Relaxed structures from a DFT study of MoCl5 adsorbed on TiN(111), with a full layer of NH in the places of the next N

They can include metastable forms and reference structures, such as a clean host or a free molecule. Learned potentials proposed many of the starting structures, and made any amorphous part.

A slab (Cl5H12MoN48O12Ti48, net moment 2 μB), relaxed in r2SCAN+rVV10 with the first 48 atoms held:
126
Lattice="10.3475 0 0 -5.1737 8.9612 0 0 0 31" pbc="T T F"
O 1.725 0 5
O 6.898 0 5
O -0.862 1.494 5
O 4.311 1.494 5
O 1.725 2.987 5
O 6.898 2.987 5
O -0.862 4.481 5
O 4.311 4.481 5
O -3.449 5.974 5
O 1.725 5.974 5
O -0.862 7.468 5
O 4.311 7.468 5
Ti 3.449 0 5.95
Ti 8.623 0 5.95
Ti 0.862 1.494 5.95
Ti 6.036 1.494 5.95
Ti -1.725 2.987 5.95
Ti 3.449 2.987 5.95
Ti 0.862 4.481 5.95
Ti 6.036 4.481 5.95
Ti -1.725 5.974 5.95
Ti 3.449 5.974 5.95
Ti -4.311 7.468 5.95
Ti 0.862 7.468 5.95
N 0 0 7.17
N 5.174 0 7.17
N 2.587 1.494 7.17
N 7.761 1.494 7.17
N 0 2.987 7.17
N 5.174 2.987 7.17
N -2.587 4.481 7.17
N 2.587 4.481 7.17
N 0 5.974 7.17
N 5.174 5.974 7.17
N -2.587 7.468 7.17
N 2.587 7.468 7.17
Ti 1.725 0 8.389
Ti 6.898 0 8.389
Ti -0.862 1.494 8.389
Ti 4.311 1.494 8.389
Ti 1.725 2.987 8.389
Ti 6.898 2.987 8.389
Ti -0.862 4.481 8.389
Ti 4.311 4.481 8.389
Ti -3.449 5.974 8.389
Ti 1.725 5.974 8.389
Ti -0.862 7.468 8.389
Ti 4.311 7.468 8.389
N 3.449 0.001 9.609
N 8.624 0.001 9.61
N 0.863 1.494 9.611
N 6.037 1.495 9.61
N -1.723 2.988 9.608
N 3.45 2.987 9.61
N 0.863 4.48 9.61
N 6.036 4.482 9.61
N -1.725 5.975 9.609
N 3.45 5.974 9.611
N -4.313 7.468 9.61
N 0.863 7.468 9.607
Ti 0.001 0 10.832
Ti 5.176 0 10.823
Ti 2.587 1.497 10.832
Ti 7.766 1.501 10.828
Ti -0.001 2.986 10.829
Ti 5.174 2.991 10.829
Ti 2.588 4.478 10.831
Ti 7.761 4.478 10.827
Ti 0.003 5.979 10.824
Ti 5.175 5.976 10.832
Ti -2.589 7.47 10.828
Ti 2.586 7.469 10.828
N 4.31 1.496 12.044
N -0.864 4.477 12.041
N 1.724 5.978 12.047
N 6.896 5.973 12.047
N -0.858 7.469 12.045
N 4.312 7.469 12.05
N 1.726 8.959 12.042
N 1.724 0.002 12.051
N -0.862 1.497 12.054
N 1.725 2.986 12.052
N 6.901 2.991 12.051
N 4.313 4.481 12.054
Ti 3.454 0.003 13.288
Ti 8.624 0.006 13.294
Ti 0.869 1.503 13.303
Ti 6.041 1.497 13.273
Ti 3.455 2.996 13.308
Ti 8.621 2.988 13.316
Ti 0.866 4.486 13.282
Ti 6.042 4.485 13.306
Ti -1.726 5.978 13.275
Ti 3.452 5.984 13.293
Ti -4.304 7.476 13.304
Ti 0.859 7.468 13.316
N 5.178 0.004 14.334
N 2.592 1.495 14.349
N 7.758 1.491 14.346
N 2.588 4.483 14.34
N -0.004 5.971 14.335
N -2.588 7.461 14.33
N 2.588 7.477 14.339
N 0.002 0.001 14.353
N 0 2.997 14.355
N 5.175 2.981 14.352
N -2.583 4.484 14.351
N 5.174 5.978 14.354
H 5.216 0.11 15.348
H -0.09 5.838 15.345
H -2.53 7.457 15.35
H 2.638 1.437 15.364
H 7.677 1.41 15.361
H 5.206 2.929 15.367
H -0.014 3.031 15.372
H 2.525 4.525 15.355
H -2.515 4.553 15.367
H 5.165 5.974 15.37
H 2.551 7.465 15.359
H 5.152 8.954 15.369
Cl 1.858 6.113 17.235
Cl -1.717 8.717 17.243
Cl 6.639 0.372 17.534
Cl -1.321 5.49 17.542
Mo 0.071 7.414 17.933
Cl 0.074 7.41 20.148

A slab (Cl5H12MoN48O12Ti48, net moment 2.1 μB), relaxed in r2SCAN+rVV10 with the first 48 atoms held:
126
Lattice="10.3475 0 0 -5.1737 8.9612 0 0 0 31" pbc="T T F"
O 1.725 0 5
O 6.898 0 5
O -0.862 1.494 5
O 4.311 1.494 5
O 1.725 2.987 5
O 6.898 2.987 5
O -0.862 4.481 5
O 4.311 4.481 5
O -3.449 5.974 5
O 1.725 5.974 5
O -0.862 7.468 5
O 4.311 7.468 5
Ti 3.449 0 5.95
Ti 8.623 0 5.95
Ti 0.862 1.494 5.95
Ti 6.036 1.494 5.95
Ti -1.725 2.987 5.95
Ti 3.449 2.987 5.95
Ti 0.862 4.481 5.95
Ti 6.036 4.481 5.95
Ti -1.725 5.974 5.95
Ti 3.449 5.974 5.95
Ti -4.311 7.468 5.95
Ti 0.862 7.468 5.95
N 0 0 7.17
N 5.174 0 7.17
N 2.587 1.494 7.17
N 7.761 1.494 7.17
N 0 2.987 7.17
N 5.174 2.987 7.17
N -2.587 4.481 7.17
N 2.587 4.481 7.17
N 0 5.974 7.17
N 5.174 5.974 7.17
N -2.587 7.468 7.17
N 2.587 7.468 7.17
Ti 1.725 0 8.389
Ti 6.898 0 8.389
Ti -0.862 1.494 8.389
Ti 4.311 1.494 8.389
Ti 1.725 2.987 8.389
Ti 6.898 2.987 8.389
Ti -0.862 4.481 8.389
Ti 4.311 4.481 8.389
Ti -3.449 5.974 8.389
Ti 1.725 5.974 8.389
Ti -0.862 7.468 8.389
Ti 4.311 7.468 8.389
N 3.451 0.002 9.609
N 8.622 0.001 9.611
N 0.863 1.494 9.609
N 6.037 1.496 9.609
N -1.724 2.987 9.611
N 3.45 2.989 9.611
N 0.863 4.48 9.611
N 6.036 4.481 9.61
N -1.724 5.974 9.607
N 3.447 5.974 9.61
N 0.863 7.469 9.61
N 6.035 7.468 9.608
Ti -0.001 0.004 10.828
Ti 5.178 0.007 10.828
Ti 2.586 1.499 10.828
Ti 7.76 1.494 10.832
Ti 0.004 2.984 10.833
Ti 5.175 2.985 10.83
Ti -2.584 4.485 10.825
Ti 2.589 4.483 10.833
Ti -0.002 5.975 10.826
Ti 5.169 5.975 10.827
Ti -2.585 7.468 10.819
Ti 2.59 7.467 10.832
N 1.724 0.003 12.038
N 6.897 2.985 12.047
N -0.863 4.483 12.048
N -3.446 5.974 12.04
N 1.728 5.975 12.049
N -0.862 7.466 12.04
N 6.899 0.004 12.052
N -0.861 1.493 12.054
N 4.314 1.497 12.051
N 1.726 2.987 12.055
N 4.309 4.481 12.051
N 4.31 7.468 12.051
Ti 3.458 0.004 13.273
Ti 8.63 0.007 13.301
Ti 0.865 1.498 13.309
Ti 6.034 1.493 13.317
Ti -1.724 2.995 13.291
Ti 3.45 2.989 13.303
Ti 0.865 4.49 13.294
Ti 6.035 4.485 13.282
Ti -1.722 5.979 13.312
Ti 3.46 5.981 13.316
Ti -4.312 7.467 13.275
Ti 0.869 7.475 13.286
N 5.171 -0.001 14.341
N 0 2.989 14.344
N 7.754 4.481 14.333
N 0.005 5.981 14.337
N 5.178 5.978 14.341
N -2.581 7.463 14.319
N -5.166 8.959 14.347
N 2.587 1.484 14.351
N 7.761 1.498 14.356
N 5.176 2.991 14.354
N 2.587 4.483 14.357
N 2.586 7.47 14.354
H -2.675 7.629 15.322
H 2.605 1.411 15.366
H 7.757 1.507 15.373
H -0.036 3.031 15.36
H 5.204 3.037 15.371
H 2.574 4.484 15.374
H 7.714 4.463 15.353
H 5.28 5.937 15.36
H 0.003 6 15.358
H 2.539 7.462 15.371
H -5.123 8.89 15.363
H -0.053 8.85 15.358
Cl -0.984 4.63 17.233
Cl -3.359 8.401 17.305
Cl 6.177 5.234 17.524
Cl -0.156 7.758 17.551
Mo -2.166 6.498 17.94
Cl -2.158 6.459 20.154

A slab (Cl5H12MoN48O12Ti48, net moment 3 μB), relaxed in r2SCAN+rVV10 with the first 48 atoms held:
126
Lattice="10.3475 0 0 -5.1737 8.9612 0 0 0 31" pbc="T T F"
O 1.725 0 5
O 6.898 0 5
O -0.862 1.494 5
O 4.311 1.494 5
O 1.725 2.987 5
O 6.898 2.987 5
O -0.862 4.481 5
O 4.311 4.481 5
O -3.449 5.974 5
O 1.725 5.974 5
O -0.862 7.468 5
O 4.311 7.468 5
Ti 3.449 0 5.95
Ti 8.623 0 5.95
Ti 0.862 1.494 5.95
Ti 6.036 1.494 5.95
Ti -1.725 2.987 5.95
Ti 3.449 2.987 5.95
Ti 0.862 4.481 5.95
Ti 6.036 4.481 5.95
Ti -1.725 5.974 5.95
Ti 3.449 5.974 5.95
Ti -4.311 7.468 5.95
Ti 0.862 7.468 5.95
N 0 0 7.17
N 5.174 0 7.17
N 2.587 1.494 7.17
N 7.761 1.494 7.17
N 0 2.987 7.17
N 5.174 2.987 7.17
N -2.587 4.481 7.17
N 2.587 4.481 7.17
N 0 5.974 7.17
N 5.174 5.974 7.17
N -2.587 7.468 7.17
N 2.587 7.468 7.17
Ti 1.725 0 8.389
Ti 6.898 0 8.389
Ti -0.862 1.494 8.389
Ti 4.311 1.494 8.389
Ti 1.725 2.987 8.389
Ti 6.898 2.987 8.389
Ti -0.862 4.481 8.389
Ti 4.311 4.481 8.389
Ti -3.449 5.974 8.389
Ti 1.725 5.974 8.389
Ti -0.862 7.468 8.389
Ti 4.311 7.468 8.389
N 0.862 1.487 9.613
N 6.038 1.495 9.61
N -1.717 2.977 9.598
N 3.456 3 9.599
N 0.862 4.481 9.61
N 6.036 4.487 9.612
N -1.73 5.981 9.611
N 3.454 5.977 9.612
N -4.311 7.47 9.612
N 0.851 7.468 9.596
N -1.731 8.959 9.612
N 3.457 8.96 9.612
Ti 2.607 1.534 10.799
Ti 7.78 1.492 10.829
Ti -0.002 2.971 10.831
Ti 5.169 3.001 10.829
Ti -2.563 4.448 10.792
Ti 2.6 4.485 10.827
Ti -0.01 5.989 10.825
Ti 2.547 7.472 10.793
Ti -0.009 8.951 10.823
Ti 5.197 6.02 10.88
Ti -2.632 7.47 10.88
Ti -5.151 8.924 10.886
N 1.742 0.033 12.026
N 6.904 0 12.041
N 4.306 1.496 12.041
N 1.728 2.983 12.047
N 6.903 2.994 12.038
N -0.863 4.482 12.039
N 4.316 4.491 12.047
N -3.423 5.941 12.018
N 1.726 5.981 12.037
N -0.872 7.467 12.043
N 4.266 7.473 12.02
N -0.855 1.485 12.055
Ti 3.412 0.017 13.23
Ti 6.072 4.54 13.246
Ti 3.482 6.03 13.245
Ti 0.889 1.454 13.259
Ti 6.039 1.497 13.287
Ti -1.714 2.975 13.311
Ti 3.461 3.014 13.329
Ti 0.86 4.488 13.286
Ti -1.762 5.977 13.251
Ti 0.846 7.472 13.301
Ti 3.48 8.922 13.26
N 5.171 0.015 14.307
N 2.602 1.51 14.326
N 7.759 1.488 14.337
N 0.006 2.989 14.337
N 5.186 3.004 14.333
N 2.594 4.498 14.336
N 7.762 4.47 14.32
N 0.001 5.971 14.325
N 2.573 7.468 14.339
N 5.155 5.961 14.449
N 10.312 0.052 14.536
N -2.472 7.446 14.564
H 4.858 5.364 15.223
H -0.311 0.628 15.336
H 2.577 1.42 15.341
H 5.263 2.962 15.347
H -2.501 4.479 15.34
H 2.506 4.542 15.348
H -0.038 5.905 15.343
Ti -4.261 7.482 15.272
H -1.737 7.66 15.254
H -0.001 8.956 15.331
H 7.695 1.459 15.351
H 0.023 3.065 15.353
H 2.516 7.45 15.355
Cl 1.663 0.086 17.115
Cl 5.736 6.124 17.294
Cl -1.365 4.765 17.354
Cl -0.146 7.931 17.358
Mo -2.276 6.931 17.63
Cl -2.581 7.139 19.861

A slab (Cl5H12MoN48O12Ti48, net moment 2 μB), relaxed in rev-vdW-DF2 with the first 48 atoms held:
126
Lattice="10.362 0 0 -5.181 8.9737 0 0 0 31.0434" pbc="T T F"
O 1.727 0 5.007
O 6.908 0 5.007
O -0.863 1.496 5.007
O 4.317 1.496 5.007
O 1.727 2.991 5.007
O 6.908 2.991 5.007
O -0.863 4.487 5.007
O 4.317 4.487 5.007
O -3.454 5.982 5.007
O 1.727 5.982 5.007
O -0.863 7.479 5.007
O 4.317 7.479 5.007
Ti 3.454 0 5.958
Ti 8.635 0 5.958
Ti 0.863 1.496 5.958
Ti 6.045 1.496 5.958
Ti -1.727 2.991 5.958
Ti 3.454 2.991 5.958
Ti 0.863 4.487 5.958
Ti 6.045 4.487 5.958
Ti -1.727 5.982 5.958
Ti 3.454 5.982 5.958
Ti -4.317 7.479 5.958
Ti 0.863 7.479 5.958
N 0 0 7.18
N 5.181 0 7.18
N 2.591 1.496 7.18
N 7.772 1.496 7.18
N 0 2.991 7.18
N 5.181 2.991 7.18
N -2.591 4.487 7.18
N 2.591 4.487 7.18
N 0 5.982 7.18
N 5.181 5.982 7.18
N -2.591 7.479 7.18
N 2.591 7.479 7.18
Ti 1.727 0 8.401
Ti 6.908 0 8.401
Ti -0.863 1.496 8.401
Ti 4.317 1.496 8.401
Ti 1.727 2.991 8.401
Ti 6.908 2.991 8.401
Ti -0.863 4.487 8.401
Ti 4.317 4.487 8.401
Ti -3.454 5.982 8.401
Ti 1.727 5.982 8.401
Ti -0.863 7.479 8.401
Ti 4.317 7.479 8.401
N 3.454 0.001 9.623
N 8.636 0.002 9.624
N 0.864 1.496 9.624
N 6.045 1.497 9.623
N -1.726 2.993 9.622
N 3.455 2.991 9.623
N 0.865 4.487 9.622
N 6.044 4.488 9.623
N -1.728 5.983 9.622
N 3.455 5.983 9.623
N -4.319 7.479 9.623
N 0.864 7.479 9.621
Ti 0.002 0.001 10.848
Ti 5.184 0 10.841
Ti 2.591 1.5 10.848
Ti 7.776 1.503 10.846
Ti -0.001 2.991 10.845
Ti 5.181 2.995 10.848
Ti -2.59 4.485 10.844
Ti 2.593 4.484 10.845
Ti 0.003 5.988 10.839
Ti 5.184 5.985 10.848
Ti -2.594 7.48 10.844
Ti 2.589 7.481 10.842
N 1.725 0.002 12.068
N -0.862 1.499 12.07
N 4.317 1.499 12.062
N 1.728 2.99 12.067
N 6.91 2.994 12.069
N -0.865 4.484 12.057
N 4.319 4.486 12.069
N 1.726 5.987 12.06
N 6.906 5.983 12.066
N -0.859 7.479 12.06
N 4.32 7.48 12.063
N 1.726 8.972 12.062
Ti 3.456 0.005 13.295
Ti 8.635 0.002 13.303
Ti 0.866 1.504 13.318
Ti 6.047 1.498 13.297
Ti -1.727 2.992 13.327
Ti 3.456 3.001 13.325
Ti 0.868 4.491 13.29
Ti 6.051 4.492 13.318
Ti -1.727 5.989 13.289
Ti 3.458 5.987 13.297
Ti -4.31 7.485 13.323
Ti 0.862 7.477 13.335
N -0.001 0 14.381
N 5.182 0.005 14.362
N 2.595 1.495 14.38
N 7.771 1.495 14.371
N 0 3.002 14.381
N 5.182 2.989 14.381
N -2.583 4.492 14.38
N 2.59 4.488 14.363
N 0.001 5.983 14.362
N 5.179 5.986 14.38
N -2.59 7.476 14.36
N 2.593 7.483 14.364
H 5.164 0.044 15.391
H 7.715 1.411 15.395
H 2.622 1.45 15.405
H 5.199 2.954 15.406
H -0.001 3.057 15.407
H -2.528 4.533 15.405
H 2.534 4.563 15.389
H -0.1 5.814 15.375
H 5.144 5.986 15.405
H -2.504 7.482 15.387
H 2.608 7.456 15.394
H 5.149 8.969 15.406
Cl 2.43 5.99 17.391
Cl -1.458 8.304 17.393
Cl 6.852 0.167 17.534
Cl -0.712 5.128 17.532
Mo 0.482 7.14 18.006
Cl 0.472 7.115 20.225

A slab (Cl5H12MoN48O12Ti48, net moment 2 μB), relaxed in vdW-DF2 with the first 48 atoms held:
126
Lattice="10.6041 0 0 -5.3021 9.1834 0 0 0 31.7688" pbc="T T F"
O 1.768 0 5.124
O 7.069 0 5.124
O -0.883 1.531 5.124
O 4.418 1.531 5.124
O 1.768 3.061 5.124
O 7.069 3.061 5.124
O -0.883 4.592 5.124
O 4.418 4.592 5.124
O -3.535 6.122 5.124
O 1.768 6.122 5.124
O -0.883 7.653 5.124
O 4.418 7.653 5.124
Ti 3.534 0 6.098
Ti 8.837 0 6.098
Ti 0.883 1.531 6.098
Ti 6.186 1.531 6.098
Ti -1.768 3.061 6.098
Ti 3.534 3.061 6.098
Ti 0.883 4.592 6.098
Ti 6.186 4.592 6.098
Ti -1.768 6.122 6.098
Ti 3.534 6.122 6.098
Ti -4.418 7.653 6.098
Ti 0.883 7.653 6.098
N 0 0 7.348
N 5.302 0 7.348
N 2.651 1.531 7.348
N 7.953 1.531 7.348
N 0 3.061 7.348
N 5.302 3.061 7.348
N -2.651 4.592 7.348
N 2.651 4.592 7.348
N 0 6.122 7.348
N 5.302 6.122 7.348
N -2.651 7.653 7.348
N 2.651 7.653 7.348
Ti 1.768 0 8.597
Ti 7.069 0 8.597
Ti -0.883 1.531 8.597
Ti 4.418 1.531 8.597
Ti 1.768 3.061 8.597
Ti 7.069 3.061 8.597
Ti -0.883 4.592 8.597
Ti 4.418 4.592 8.597
Ti -3.535 6.122 8.597
Ti 1.768 6.122 8.597
Ti -0.883 7.653 8.597
Ti 4.418 7.653 8.597
N 3.534 0.001 9.847
N 8.838 0.001 9.848
N 0.884 1.531 9.849
N 6.187 1.532 9.847
N -1.766 3.062 9.846
N 3.535 3.061 9.847
N 0.885 4.591 9.847
N 6.186 4.593 9.848
N -1.768 6.123 9.846
N 3.535 6.122 9.848
N -4.42 7.654 9.847
N 0.884 7.654 9.844
Ti 2.652 1.537 11.101
Ti 7.96 1.54 11.097
Ti -0.004 3.061 11.098
Ti 5.299 3.066 11.099
Ti 2.653 4.587 11.098
Ti 7.954 4.587 11.097
Ti 0.004 6.129 11.092
Ti 5.306 6.125 11.101
Ti -2.655 7.655 11.095
Ti 2.648 7.655 11.096
Ti -5.3 9.182 11.101
Ti 0.003 9.182 11.092
N 1.766 0.001 12.345
N 7.07 -0.001 12.337
N -0.883 1.534 12.349
N 4.417 1.534 12.339
N 1.768 3.06 12.347
N 7.072 3.064 12.347
N -0.885 4.588 12.336
N 4.419 4.591 12.349
N 1.766 6.125 12.339
N 7.067 6.122 12.343
N -0.88 7.654 12.338
N 4.42 7.654 12.343
Ti 3.537 0.004 13.61
Ti 8.837 0.004 13.622
Ti 0.889 1.54 13.632
Ti 6.19 1.533 13.602
Ti 3.539 3.07 13.647
Ti 0.887 4.596 13.608
Ti 6.192 4.596 13.635
Ti -1.769 6.127 13.603
Ti 3.538 6.129 13.615
Ti -4.412 7.66 13.64
Ti 0.88 7.653 13.65
Ti 8.835 3.061 13.653
N 0.001 0 14.694
N 5.305 0.003 14.67
N 2.656 1.53 14.691
N 7.951 1.528 14.688
N 0 3.07 14.696
N 5.303 3.056 14.693
N -2.646 4.595 14.693
N 2.65 4.594 14.681
N -0.002 6.121 14.672
N 5.301 6.126 14.693
N -2.652 7.648 14.669
N 2.652 7.66 14.675
H 10.583 -0.001 15.715
H 5.309 0.08 15.689
H 2.687 1.48 15.711
H 7.89 1.466 15.708
H 5.332 3.016 15.714
H -0.003 3.107 15.717
H -2.593 4.649 15.714
H 2.6 4.642 15.701
H -0.073 6.007 15.687
H 5.286 6.123 15.714
H 2.643 7.64 15.698
H -2.6 7.655 15.691
Cl 2.066 6.297 17.728
Cl -1.694 8.806 17.726
Cl 6.824 0.38 18.032
Cl -1.153 5.531 18.001
Mo 0.185 7.549 18.46
Cl 0.169 7.525 20.723
